Relaxed structures from a DFT study of a Si dangling bond (backed by three C) near the interface of nitrided SiO2 on the polar faces of 4H-SiC

They can include metastable forms and reference structures, such as a clean host or a free molecule. Learned potentials proposed many of the starting structures, and made any amorphous part.

A reaction's end (C83H4N13O62Si122, charge +1), relaxed in r2SCAN:
284
Lattice="11.0972 0 0 -0.4268 11.089 0 -0.4669 -0.38 26.8402" pbc="T T T"
C 7.987 0.703 0.547
C 2.028 2.06 0.718
C 3.289 7.288 0.696
C 0.212 7.949 0.688
C 10.131 2.94 0.799
C 6.343 6.515 0.757
N 5.007 1.378 0.925
C 1.218 5.059 0.866
N 8.377 8.787 0.888
N 5.408 9.566 0.867
N 2.452 10.25 0.943
N 10.545 10.972 0.899
N 7.097 3.608 0.973
N 4.195 4.285 0.974
N 9.253 5.825 1.007
Si 9.731 1.136 1.308
Si 5.03 7.853 1.28
Si 1.997 8.551 1.331
Si 10.048 9.29 1.294
Si 7.106 10.008 1.253
Si 1.578 0.325 1.361
Si 6.682 1.903 1.352
Si 3.759 2.589 1.362
Si 0.766 3.333 1.427
Si 8.779 4.136 1.43
Si 5.844 4.777 1.435
Si 2.947 5.515 1.427
Si 8.051 7.077 1.402
Si 4.141 10.758 1.36
Si -0.156 6.25 1.466
C 9.686 1.134 3.215
C 6.712 1.857 3.244
C 4.996 7.773 3.199
C 1.995 8.497 3.23
C 10.128 9.239 3.211
C 7.131 10.029 3.186
C 1.58 0.378 3.252
C 3.715 2.592 3.26
C 0.747 3.334 3.295
C 8.833 4.088 3.3
C 5.858 4.828 3.303
C 2.884 5.564 3.296
C -0.117 6.288 3.319
C 7.982 7.057 3.279
C 4.144 10.734 3.25
Si 8.84 10.487 3.843
Si 6.278 0.14 3.875
Si 3.289 0.87 3.889
Si 0.302 1.605 3.883
Si 8.409 2.353 3.887
Si 5.428 3.09 3.897
Si 2.455 3.829 3.911
Si 10.549 4.561 3.92
Si 7.559 5.329 3.919
Si 4.585 6.063 3.902
Si 1.593 6.787 3.905
Si 9.692 7.539 3.902
Si 6.701 8.298 3.856
Si 3.712 9.006 3.86
Si 0.724 9.739 3.871
C 6.278 0.138 5.781
C 3.292 0.874 5.787
C 0.302 1.608 5.779
C 8.414 2.351 5.784
C 5.434 3.094 5.789
C 2.449 3.834 5.798
C 10.551 4.569 5.803
C 7.559 5.325 5.803
C 4.582 6.063 5.794
C 1.589 6.791 5.799
C 9.69 7.537 5.793
C 6.697 8.283 5.77
C 3.713 9.004 5.772
C 0.729 9.737 5.773
C 8.838 10.481 5.754
Si 1.583 0.371 6.392
Si 9.692 1.111 6.388
Si 6.708 1.86 6.409
Si 3.729 2.6 6.406
Si 0.738 3.336 6.404
Si 8.835 4.084 6.401
Si 5.854 4.824 6.415
Si 2.877 5.563 6.41
Si -0.126 6.304 6.405
Si 7.981 7.05 6.411
Si 4.996 7.784 6.41
Si 2.01 8.514 6.414
Si 10.12 9.259 6.404
Si 7.13 9.999 6.398
Si 4.143 10.73 6.405
C 1.586 0.367 8.28
C 9.692 1.107 8.274
C 6.708 1.864 8.305
C 3.734 2.604 8.291
C 0.738 3.339 8.293
C 8.829 4.09 8.281
C 5.85 4.822 8.31
C 2.879 5.563 8.296
C -0.131 6.31 8.29
C 7.983 7.046 8.312
C 4.994 7.779 8.309
C 2.008 8.513 8.32
C 10.121 9.262 8.305
C 7.129 9.996 8.3
C 4.141 10.729 8.309
Si -0.114 -0.103 8.926
Si 7.988 0.632 8.925
Si 4.999 1.368 8.932
Si 2.036 2.081 8.884
Si 10.096 2.84 8.864
Si 7.133 3.594 8.93
Si 4.146 4.328 8.942
Si 1.165 5.097 8.888
Si 9.269 5.806 8.925
Si 6.274 6.548 8.936
Si 3.29 7.281 8.948
Si 0.295 8.024 8.943
Si 8.414 8.774 8.93
Si 5.421 9.497 8.936
Si 2.432 10.238 8.946
C 10.088 2.839 10.72
C -0.107 -0.094 10.841
C 7.99 0.638 10.829
C 4.995 1.369 10.835
C 2.046 2.072 10.752
C 7.14 3.6 10.832
C 1.166 5.109 10.759
C 9.273 5.803 10.84
C 6.276 6.547 10.841
C 8.416 8.781 10.834
C 5.414 9.487 10.844
C 4.148 4.33 10.858
C 3.281 7.272 10.864
C 0.282 8.021 10.864
C 2.425 10.232 10.866
Si 0.734 3.336 11.155
Si 9.71 1.147 11.43
Si 6.701 1.875 11.439
Si 8.866 4.064 11.437
Si 7.99 7.05 11.424
Si 7.119 10.006 11.44
Si 1.593 0.398 11.496
Si 3.707 2.602 11.461
Si 5.865 4.822 11.474
Si 2.849 5.542 11.487
Si -0.12 6.28 11.479
Si 4.986 7.755 11.481
Si 1.99 8.499 11.484
Si 10.12 9.285 11.463
Si 4.142 10.731 11.457
C 0.736 3.332 12.884
C 9.729 1.174 13.338
C 6.687 1.887 13.314
C 7.997 7.061 13.31
C 7.11 10.016 13.333
C 3.691 2.614 13.377
C 8.903 4.051 13.37
C 5.905 4.834 13.397
C 2.828 5.504 13.432
C 4.967 7.723 13.416
C 1.973 8.488 13.38
C 10.114 9.312 13.396
C 4.139 10.716 13.353
C 1.594 0.418 13.501
C -0.127 6.257 13.477
Si 6.254 0.167 13.946
Si 0.363 1.84 13.906
Si 8.406 2.355 13.932
Si 2.217 3.736 13.897
Si -0.373 4.374 13.915
Si 7.657 5.323 13.922
Si 9.684 7.577 13.897
Si 6.684 8.277 13.934
Si 3.692 8.993 13.928
Si 8.803 10.567 13.931
Si 3.338 0.892 14.013
Si 5.424 3.128 13.995
Si 4.554 5.961 14.061
Si 1.583 6.736 14.084
Si 0.729 9.749 14.066
C 0.737 3.299 15.208
H 6.73 8.278 15.429
O 7.944 5.462 15.549
O 3.643 0.967 15.639
O 8.406 2.167 15.573
O 3.518 8.946 15.56
O 8.546 10.695 15.583
N 6.303 0.403 15.695
O 4.556 5.683 15.704
N 9.401 7.849 15.726
N 5.384 3.104 15.758
H 8.506 8.362 15.753
N 0.76 9.417 15.825
N 1.65 6.798 15.868
Si 7.923 0.738 16.203
Si 5.061 1.464 16.303
H 0.724 3.267 16.298
Si 2.177 8.429 16.299
Si 8.967 6.26 16.489
Si 5.009 4.493 16.74
O 10.381 5.485 16.656
Si -0.547 8.841 16.771
Si 0.651 6.256 17.186
O 6.124 5.173 17.721
O 0.017 7.668 17.718
O 7.93 0.839 17.78
O 3.912 3.93 17.835
O 8.204 6.779 17.773
O 2.595 8.394 17.833
O 4.914 1.52 17.918
O 9.791 9.726 17.863
O 1.157 5.648 18.613
Si 6.846 6.347 18.56
O 5.936 7.678 18.706
Si 3.996 2.587 18.762
O 0.248 0.696 18.887
O 2.513 1.983 18.958
Si 7.601 0.379 19.289
O 5.998 10.344 19.32
O 2.029 10.412 19.325
Si 10 10.503 19.278
Si 2.452 8.853 19.367
Si 1.718 0.747 19.586
O 8.967 -0.279 19.808
Si 5.516 8.845 19.762
O 7.43 5.81 19.953
Si 0.674 6.363 20.044
O 3.925 8.788 20.013
O 7.406 1.736 20.133
O 10.134 6.199 20.105
O 1.405 7.834 20.082
O 4.618 2.805 20.223
O -0.38 9.823 20.593
Si 8.802 5.51 20.769
O 8.92 3.883 20.861
O 1.462 0.85 21.193
O 6.222 8.457 21.15
Si 7.907 2.705 21.348
O 1.19 5.648 21.399
Si 5.119 2.615 21.749
O 6.538 3.389 21.899
Si 0.223 10.682 21.863
O 5.439 1.073 22.155
O 8.58 6.132 22.229
O 7.613 10.411 22.173
O 8.634 1.83 22.501
Si 6.609 9.203 22.519
O 10.535 0.081 22.784
O 3.973 3.118 22.751
O 1.261 9.892 22.819
Si 8.972 0.329 23.016
Si 1.293 5.782 23.009
O 5.313 9.813 23.257
O 2.347 6.925 23.442
Si 5.28 0.241 23.539
Si 7.73 6.598 23.505
O 7.33 8.148 23.458
O 1.829 4.372 23.557
O 6.403 5.686 23.668
O -0.102 6.131 23.731
O 3.717 0.226 23.867
Si 3.182 3.657 24.044
Si 2.044 10.353 24.174
O 8.622 0.009 24.579
O 4.596 7.308 24.683
O 6.14 0.874 24.777
O 4.202 4.671 24.783
Si 5.3 5.851 24.829
O 8.637 6.529 24.819
Si 3.001 7.519 24.79
O 2.592 9.056 24.941
O 1.508 0.124 25.135
O 2.648 2.526 25.069
Si 10.129 6.049 25.099
O -0.054 2.152 25.207
O 8.271 2.369 25.347
Si 7.6 0.869 25.518
O 9.99 4.466 25.458
Si 1.422 1.649 25.684
Si 9.737 2.909 25.82
O 2.534 6.696 26.117
O -0.282 7.145 26.118
O 6.134 5.86 26.207
H 0.796 4.684 26.616

A reaction's end (C83H4N13O62Si122, charge +1), relaxed in r2SCAN:
284
Lattice="11.0972 0 0 -0.4268 11.089 0 -0.4669 -0.38 26.8402" pbc="T T T"
C 7.986 0.7 0.547
C 2.027 2.057 0.713
C 3.287 7.287 0.695
C 0.21 7.947 0.687
C 10.13 2.938 0.797
C 6.343 6.514 0.754
N 5.006 1.376 0.925
C 1.216 5.057 0.864
N 8.376 8.785 0.888
N 5.406 9.565 0.867
N 2.451 10.249 0.942
N 10.544 10.97 0.898
N 7.096 3.606 0.972
N 4.194 4.283 0.973
N 9.252 5.823 1.007
Si 9.73 1.134 1.307
Si 5.029 7.852 1.278
Si 1.995 8.55 1.331
Si 10.047 9.288 1.294
Si 7.104 10.006 1.253
Si 1.577 0.323 1.359
Si 6.681 1.902 1.351
Si 3.758 2.587 1.36
Si 0.764 3.33 1.424
Si 8.778 4.135 1.429
Si 5.843 4.776 1.433
Si 2.945 5.513 1.425
Si 8.05 7.075 1.402
Si 4.14 10.757 1.36
Si -0.157 6.248 1.465
C 9.685 1.133 3.214
C 6.711 1.856 3.244
C 4.995 7.772 3.198
C 1.994 8.496 3.23
C 10.127 9.238 3.211
C 7.13 10.027 3.186
C 4.143 10.732 3.25
C 1.579 0.377 3.251
C 3.714 2.59 3.259
C 0.747 3.333 3.293
C 8.833 4.087 3.299
C 5.857 4.827 3.302
C 2.884 5.562 3.295
C -0.118 6.286 3.318
C 7.982 7.056 3.279
Si 8.839 10.486 3.842
Si 6.278 0.139 3.875
Si 3.288 0.869 3.888
Si 0.301 1.604 3.882
Si 8.408 2.352 3.886
Si 5.427 3.089 3.896
Si 2.454 3.828 3.91
Si 10.549 4.56 3.92
Si 7.558 5.327 3.918
Si 4.585 6.062 3.901
Si 1.593 6.785 3.905
Si 9.692 7.537 3.902
Si 6.701 8.296 3.856
Si 3.712 9.005 3.86
Si 0.723 9.737 3.87
C 6.278 0.137 5.781
C 3.292 0.873 5.787
C 0.302 1.607 5.779
C 8.414 2.351 5.784
C 5.434 3.093 5.789
C 2.449 3.833 5.798
C 10.55 4.568 5.803
C 7.559 5.324 5.803
C 4.582 6.062 5.793
C 1.589 6.79 5.799
C 9.69 7.536 5.793
C 6.697 8.282 5.77
C 3.713 9.003 5.772
C 0.729 9.736 5.773
C 8.838 10.48 5.755
Si 1.583 0.37 6.392
Si 9.691 1.11 6.388
Si 6.708 1.859 6.409
Si 3.729 2.6 6.406
Si 0.737 3.335 6.404
Si 8.835 4.083 6.402
Si 5.854 4.823 6.415
Si 2.878 5.562 6.41
Si -0.126 6.303 6.405
Si 7.981 7.049 6.411
Si 4.997 7.783 6.41
Si 2.01 8.512 6.414
Si 10.12 9.258 6.404
Si 7.13 9.998 6.398
Si 4.143 10.729 6.405
C 1.587 0.367 8.28
C 9.692 1.106 8.275
C 6.708 1.864 8.307
C 3.735 2.604 8.291
C 0.738 3.338 8.293
C 8.83 4.089 8.283
C 5.851 4.822 8.31
C 2.88 5.563 8.295
C -0.13 6.309 8.289
C 7.984 7.046 8.312
C 4.995 7.778 8.309
C 2.009 8.512 8.32
C 10.122 9.261 8.306
C 7.129 9.996 8.302
C 4.142 10.728 8.309
Si -0.114 -0.104 8.925
Si 7.988 0.631 8.925
Si 4.999 1.368 8.932
Si 2.037 2.081 8.884
Si 10.096 2.839 8.865
Si 7.133 3.595 8.931
Si 4.147 4.328 8.942
Si 1.166 5.096 8.888
Si 9.271 5.806 8.928
Si 6.275 6.547 8.938
Si 3.291 7.28 8.949
Si 0.296 8.022 8.943
Si 8.415 8.773 8.931
Si 5.421 9.496 8.937
Si 2.432 10.236 8.946
C 10.088 2.838 10.725
C -0.107 -0.095 10.841
C 7.99 0.637 10.835
C 4.995 1.369 10.836
C 2.046 2.071 10.752
C 7.141 3.601 10.834
C 1.167 5.108 10.758
C 9.275 5.804 10.84
C 6.28 6.547 10.842
C 8.418 8.782 10.836
C 5.414 9.486 10.847
C 4.15 4.331 10.859
C 3.283 7.272 10.864
C 0.286 8.018 10.863
C 2.425 10.231 10.866
Si 0.736 3.337 11.157
Si 9.712 1.146 11.425
Si 6.7 1.879 11.437
Si 8.867 4.069 11.438
Si 7.994 7.049 11.435
Si 7.117 10.001 11.437
Si 1.593 0.397 11.495
Si 3.707 2.604 11.459
Si 5.867 4.825 11.478
Si 2.848 5.543 11.488
Si -0.117 6.278 11.49
Si 4.989 7.752 11.486
Si 1.992 8.497 11.486
Si 10.127 9.279 11.458
Si 4.14 10.73 11.457
C 0.734 3.332 12.885
C 6.685 1.892 13.319
C 8.005 7.065 13.31
C 7.107 10.017 13.348
C 9.727 1.171 13.36
C 3.69 2.615 13.375
C 8.905 4.055 13.37
C 5.908 4.838 13.402
C 2.829 5.507 13.433
C 4.974 7.725 13.415
C 1.977 8.487 13.378
C 10.126 9.313 13.391
C 4.136 10.717 13.356
C 1.591 0.418 13.493
C -0.125 6.258 13.461
Si 8.814 10.546 13.842
Si 6.242 0.176 13.94
Si 0.375 1.845 13.913
Si 8.403 2.367 13.916
Si 2.218 3.742 13.897
Si -0.37 4.387 13.915
Si 7.664 5.338 13.935
Si 3.693 8.985 13.931
Si 3.327 0.894 14.003
Si 5.417 3.138 13.996
Si 9.684 7.584 13.966
Si 6.696 8.259 13.961
Si 4.553 5.966 14.062
Si 1.576 6.734 14.093
Si 0.743 9.747 14.077
C 0.741 3.304 15.211
O 7.962 5.48 15.55
H 6.721 8.284 15.45
O 3.597 0.974 15.637
O 8.419 2.176 15.57
O 3.527 8.936 15.56
O 8.479 10.712 15.637
N 6.257 0.43 15.701
O 4.551 5.692 15.706
N 9.5 7.832 15.69
N 5.363 3.111 15.763
N 0.783 9.427 15.828
N 1.648 6.795 15.876
H 8.341 9.838 16.058
Si 7.803 0.86 16.253
Si 4.995 1.487 16.307
H 0.73 3.276 16.3
Si 2.183 8.427 16.308
Si 8.986 6.353 16.451
Si 5.005 4.511 16.749
O 10.36 5.481 16.703
Si -0.543 8.762 16.718
Si 0.636 6.247 17.198
O 6.131 5.182 17.715
O 7.881 0.883 17.814
O 3.911 3.943 17.846
O 8.208 6.817 17.758
O 0.063 7.681 17.754
O 2.629 8.409 17.837
O 9.774 9.702 17.788
O 4.878 1.524 17.92
Si 6.87 6.36 18.54
O 1.171 5.637 18.619
O 5.941 7.68 18.706
O 0.27 0.651 18.824
Si 3.982 2.604 18.778
O 2.501 1.998 18.982
Si 10.013 10.462 19.215
Si 7.602 0.375 19.333
O 6.002 10.344 19.343
O 2.06 10.417 19.349
Si 2.469 8.851 19.374
Si 1.714 0.738 19.573
Si 5.523 8.833 19.772
O 8.56 10.792 19.759
O 7.446 5.808 19.933
Si 0.69 6.361 20.042
O 3.937 8.783 20.033
O 10.148 6.21 20.112
O 1.433 7.826 20.094
O 7.432 1.73 20.176
O 4.635 2.813 20.227
O -0.378 9.794 20.545
Si 8.811 5.527 20.765
O 8.928 3.899 20.887
O 1.406 0.848 21.17
O 6.237 8.443 21.157
Si 7.925 2.72 21.38
O 1.197 5.639 21.4
Si 5.125 2.62 21.757
Si 0.203 10.654 21.829
O 6.546 3.389 21.923
O 5.437 1.075 22.156
O 8.574 6.166 22.216
O 7.574 10.449 22.15
O 8.665 1.844 22.525
Si 6.605 9.214 22.517
O 10.511 0.018 22.762
O 3.973 3.121 22.752
O 1.258 9.89 22.791
Si 8.963 0.325 23.012
Si 1.294 5.778 23.008
O 5.3 9.807 23.251
O 2.348 6.92 23.442
Si 5.272 0.237 23.535
Si 7.733 6.626 23.499
O 7.355 8.185 23.464
O 1.828 4.371 23.566
O 6.397 5.724 23.657
O -0.103 6.127 23.73
O 3.708 0.225 23.854
Si 3.184 3.661 24.048
Si 2.03 10.352 24.153
O 8.613 -0.002 24.573
O 4.59 7.321 24.696
O 6.133 0.865 24.777
O 4.208 4.679 24.777
Si 5.3 5.866 24.827
O 8.636 6.534 24.814
Si 2.992 7.523 24.79
O 2.571 9.058 24.929
O 1.497 0.128 25.115
O 2.654 2.527 25.073
Si 10.126 6.048 25.096
O -0.055 2.156 25.204
O 8.269 2.359 25.347
Si 7.595 0.86 25.515
O 9.979 4.465 25.457
Si 1.422 1.649 25.677
Si 9.733 2.907 25.818
O 2.527 6.699 26.118
O -0.285 7.141 26.118
O 6.136 5.864 26.204
H 0.793 4.683 26.614

A reaction's end (C83H4N13O62Si122, charge +1), relaxed in r2SCAN:
284
Lattice="11.0972 0 0 -0.4268 11.089 0 -0.4669 -0.38 26.8402" pbc="T T T"
C 7.981 0.696 0.549
C 2.022 2.06 0.708
C 3.283 7.29 0.69
C 0.205 7.95 0.7
C 10.122 2.935 0.8
C 6.333 6.518 0.752
N 5.002 1.378 0.921
C 1.209 5.059 0.864
N 8.371 8.786 0.888
N 5.402 9.565 0.866
N 2.446 10.25 0.939
N 10.54 10.97 0.898
N 7.092 3.608 0.969
N 4.189 4.285 0.968
N 9.248 5.826 1.006
Si 9.725 1.132 1.313
Si 5.022 7.854 1.284
Si 1.991 8.552 1.334
Si 10.041 9.29 1.301
Si 7.099 10.005 1.259
Si 1.573 0.324 1.36
Si 6.676 1.903 1.352
Si 3.754 2.589 1.36
Si 0.759 3.332 1.425
Si 8.772 4.136 1.433
Si 5.838 4.777 1.433
Si 2.94 5.515 1.423
Si 8.044 7.077 1.403
Si 4.135 10.758 1.361
Si -0.162 6.25 1.475
C 1.575 0.379 3.25
C 9.68 1.133 3.216
C 6.707 1.857 3.243
C 4.989 7.774 3.2
C 1.99 8.498 3.231
C 10.121 9.24 3.214
C 7.125 10.028 3.188
C 4.139 10.734 3.249
C 3.709 2.592 3.257
C 0.742 3.334 3.292
C 8.828 4.088 3.3
C 5.852 4.829 3.3
C 2.879 5.565 3.292
C -0.123 6.287 3.323
C 7.976 7.057 3.279
Si 8.834 10.487 3.848
Si 6.273 0.141 3.878
Si 3.284 0.87 3.89
Si 0.297 1.605 3.885
Si 8.403 2.353 3.889
Si 5.423 3.09 3.897
Si 2.45 3.829 3.911
Si 10.544 4.56 3.924
Si 7.553 5.329 3.921
Si 4.58 6.063 3.904
Si 1.589 6.787 3.908
Si 9.686 7.539 3.906
Si 6.696 8.297 3.86
Si 3.707 9.007 3.864
Si 0.719 9.739 3.873
C 6.273 0.139 5.782
C 3.288 0.874 5.787
C 0.298 1.608 5.779
C 8.409 2.352 5.785
C 5.429 3.094 5.788
C 2.445 3.835 5.797
C 10.546 4.569 5.804
C 7.555 5.325 5.803
C 4.577 6.064 5.793
C 1.585 6.791 5.8
C 9.685 7.538 5.795
C 6.692 8.283 5.771
C 3.709 9.005 5.774
C 0.724 9.737 5.774
C 8.833 10.481 5.756
Si 1.579 0.371 6.395
Si 9.687 1.111 6.392
Si 6.704 1.861 6.413
Si 3.725 2.601 6.408
Si 0.733 3.336 6.407
Si 8.831 4.085 6.405
Si 5.849 4.825 6.418
Si 2.874 5.564 6.413
Si -0.13 6.305 6.409
Si 7.976 7.051 6.416
Si 4.992 7.785 6.414
Si 2.006 8.514 6.419
Si 10.115 9.259 6.408
Si 7.126 9.999 6.403
Si 4.139 10.73 6.409
C 1.583 0.367 8.28
C 9.688 1.107 8.276
C 6.705 1.865 8.307
C 3.731 2.605 8.291
C 0.735 3.339 8.293
C 8.826 4.091 8.282
C 5.846 4.823 8.312
C 2.876 5.564 8.296
C -0.134 6.311 8.29
C 7.979 7.047 8.313
C 4.991 7.78 8.311
C 2.004 8.514 8.322
C 10.117 9.262 8.308
C 7.125 9.996 8.302
C 4.138 10.729 8.311
Si -0.118 -0.103 8.931
Si 7.985 0.631 8.931
Si 4.996 1.369 8.935
Si 2.033 2.081 8.885
Si 10.091 2.841 8.867
Si 7.13 3.595 8.934
Si 4.143 4.329 8.945
Si 1.162 5.098 8.889
Si 9.266 5.807 8.93
Si 6.27 6.549 8.941
Si 0.291 8.025 8.948
Si 8.41 8.774 8.938
Si 5.419 9.498 8.943
Si 3.287 7.282 8.954
Si 2.429 10.238 8.95
C 10.085 2.841 10.722
C -0.11 -0.093 10.843
C 7.988 0.636 10.834
C 4.993 1.37 10.836
C 2.044 2.071 10.751
C 7.138 3.601 10.835
C 1.165 5.11 10.757
C 9.27 5.805 10.841
C 6.274 6.548 10.844
C 8.413 8.781 10.839
C 4.146 4.331 10.861
C 3.279 7.275 10.868
C 0.28 8.022 10.866
C 5.414 9.488 10.85
C 2.424 10.233 10.869
Si 0.732 3.337 11.152
Si 9.708 1.147 11.437
Si 6.7 1.875 11.441
Si 8.864 4.069 11.44
Si 7.987 7.05 11.438
Si 1.59 0.398 11.499
Si 3.704 2.602 11.461
Si 5.864 4.826 11.477
Si 2.846 5.544 11.488
Si -0.121 6.281 11.486
Si 4.985 7.757 11.492
Si 1.986 8.501 11.488
Si 10.116 9.285 11.473
Si 7.119 10.003 11.456
Si 4.141 10.732 11.462
C 0.738 3.33 12.879
C 9.727 1.176 13.342
C 6.686 1.888 13.316
C 7.994 7.06 13.315
C 3.69 2.614 13.378
C 8.901 4.059 13.376
C 5.903 4.836 13.404
C 2.827 5.506 13.436
C 4.968 7.729 13.424
C 1.97 8.494 13.384
C 10.109 9.317 13.395
C 7.112 10.014 13.35
C 4.139 10.72 13.358
C 1.593 0.419 13.502
C -0.128 6.26 13.458
Si 0.36 1.84 13.905
Si 8.408 2.362 13.931
Si 2.216 3.737 13.895
Si -0.367 4.381 13.901
Si 7.655 5.334 13.928
Si 9.673 7.591 13.946
Si 3.689 8.995 13.933
Si 6.257 0.165 13.951
Si 3.336 0.892 14.014
Si 5.423 3.127 13.987
Si 6.695 8.272 13.977
Si 8.804 10.562 13.951
Si 4.552 5.972 14.057
Si 1.575 6.74 14.077
Si 0.714 9.752 14.069
C 0.742 3.298 15.201
H 6.71 8.26 15.462
O 3.644 0.973 15.645
O 8.393 2.199 15.575
O 7.942 5.468 15.579
O 3.498 8.969 15.565
O 8.565 10.738 15.595
N 6.309 0.41 15.701
O 4.563 5.693 15.711
N 9.492 7.769 15.686
N 5.381 3.106 15.757
N 0.724 9.43 15.83
N 1.657 6.815 15.87
Si 7.931 0.759 16.199
Si 5.065 1.463 16.301
H 0.727 3.266 16.291
Si 2.141 8.468 16.285
Si 9.082 6.268 16.36
Si 5.017 4.492 16.719
O 10.425 5.407 16.68
Si -0.621 8.778 16.706
Si 0.666 6.254 17.17
O 6.175 5.19 17.681
O -0.017 7.641 17.733
O 7.934 0.885 17.78
O 2.535 8.464 17.828
O 4.925 1.526 17.92
O 3.961 3.957 17.863
O 8.42 6.6 17.894
O 9.732 9.645 17.858
O 1.159 5.659 18.621
Si 6.854 6.3 18.585
H 9.135 6.643 18.613
O 6.106 7.715 18.65
O 0.366 0.586 18.769
Si 4.029 2.599 18.772
O 2.547 2 18.996
Si 10.041 10.47 19.216
Si 7.658 0.414 19.288
O 6.074 10.352 19.335
Si 2.501 8.861 19.375
O 2.171 10.437 19.478
Si 1.762 0.738 19.588
Si 5.597 8.847 19.731
O 9.055 -0.181 19.799
O 4.009 8.697 19.925
O 7.422 5.788 19.985
O 10.047 6.258 19.997
Si 0.657 6.409 20.011
O 7.434 1.76 20.148
O 1.447 7.84 20.095
O 4.673 2.833 20.224
O -0.359 9.793 20.551
Si 8.796 5.504 20.822
O 8.952 3.895 20.915
O 6.27 8.426 21.127
O 1.369 0.885 21.165
Si 7.934 2.698 21.381
O 1.03 5.682 21.4
Si 5.145 2.622 21.755
Si 0.208 10.668 21.829
O 6.57 3.39 21.932
O 5.457 1.077 22.147
O 7.59 10.425 22.148
O 8.599 6.18 22.247
O 8.674 1.82 22.517
Si 6.604 9.204 22.498
O 3.985 3.115 22.742
O 10.52 -0.001 22.78
O 1.283 9.911 22.773
Si 8.971 0.303 23.018
Si 1.247 5.789 23.006
O 5.285 9.8 23.201
O 2.304 6.932 23.426
Si 5.279 0.231 23.52
O 1.828 4.374 23.484
Si 7.724 6.626 23.53
O 7.332 8.175 23.465
O 6.4 5.708 23.659
O 3.717 0.238 23.848
O -0.129 6.114 23.764
Si 3.169 3.665 24.018
Si 2.038 10.366 24.145
O 8.614 -0.021 24.576
O 4.572 7.315 24.633
O 6.141 0.836 24.768
O 4.184 4.685 24.755
Si 5.281 5.866 24.814
O 8.62 6.544 24.844
Si 2.977 7.526 24.771
O 2.575 9.065 24.912
O 2.623 2.547 25.047
O 1.501 0.137 25.104
Si 10.106 6.041 25.133
O -0.068 2.153 25.2
O 8.261 2.342 25.342
Si 7.596 0.842 25.52
O 9.95 4.456 25.464
Si 1.412 1.654 25.674
Si 9.719 2.895 25.825
O 2.533 6.707 26.106
O -0.291 7.139 26.132
O 6.105 5.882 26.194
H 0.785 4.685 26.613
